Relaxed point defects in TeGe2Se (P63mc)

Each is one defect in a periodic cell, named by the atoms that it adds and removes. Nearby atoms may have rearranged, and its site needn't be the most stable one. Unless it was free, the lattice is the bulk crystal's, which may come from another functional.

Ge in place of one Te atom (Ge29Se14Te13, charge -1, atomic moments summing to 0.6 μB), relaxed in r2SCAN+rVV10:
56
Lattice="-7.7765 6.7346 0 -9.7206 -3.3673 0 -1.9441 3.3673 15.8846" pbc="T T T"
Te -5.82 -1.135 0.024
Te -15.54 2.229 0.029
Te -11.631 2.242 0.019
Te -7.746 2.22 0.018
Te -3.832 2.233 0.02
Te -9.687 5.607 0.027
Ge -7.933 -2.201 1.425
Ge -9.734 0.912 1.434
Ge -1.769 1.192 1.43
Ge -13.605 1.083 1.531
Ge -5.844 1.081 1.548
Ge -7.782 4.44 1.538
Ge -11.678 4.457 1.551
Ge -3.602 0.203 3.276
Ge -13.716 3.611 3.327
Ge -7.697 0.108 3.426
Ge -11.565 0.189 3.429
Ge -9.706 3.39 3.389
Ge -5.753 3.468 3.435
Ge -7.719 6.84 3.429
Se -9.715 -1.05 4.733
Se -15.536 2.319 4.725
Se -11.647 2.344 4.721
Se -7.747 2.325 4.728
Se -3.827 2.327 4.708
Se -13.628 5.707 4.69
Se -9.676 5.675 4.695
Te -13.641 1.126 7.936
Te -9.756 1.131 7.938
Te -5.864 1.126 7.937
Te -15.589 4.501 7.942
Te -11.7 4.501 7.933
Te -7.815 4.498 7.942
Te -9.755 7.866 7.935
Ge -11.66 2.288 9.469
Ge -7.768 2.283 9.473
Ge -3.885 2.282 9.472
Ge -17.494 5.655 9.473
Ge -13.607 5.652 9.474
Ge -9.724 5.656 9.473
Ge -5.827 5.652 9.472
Ge -11.744 -0.112 11.346
Ge -9.807 3.248 11.349
Ge -13.687 3.255 11.348
Ge -5.908 3.258 11.338
Ge -15.636 6.623 11.342
Ge -11.747 6.613 11.34
Ge -7.859 6.622 11.337
Se -15.578 4.424 12.648
Se -7.796 4.422 12.644
Se -13.63 7.791 12.643
Se -9.748 7.787 12.645
Se -9.747 1.054 12.661
Se -11.686 4.419 12.662
Se -3.912 4.424 12.654
Ge -11.627 2.234 15.867
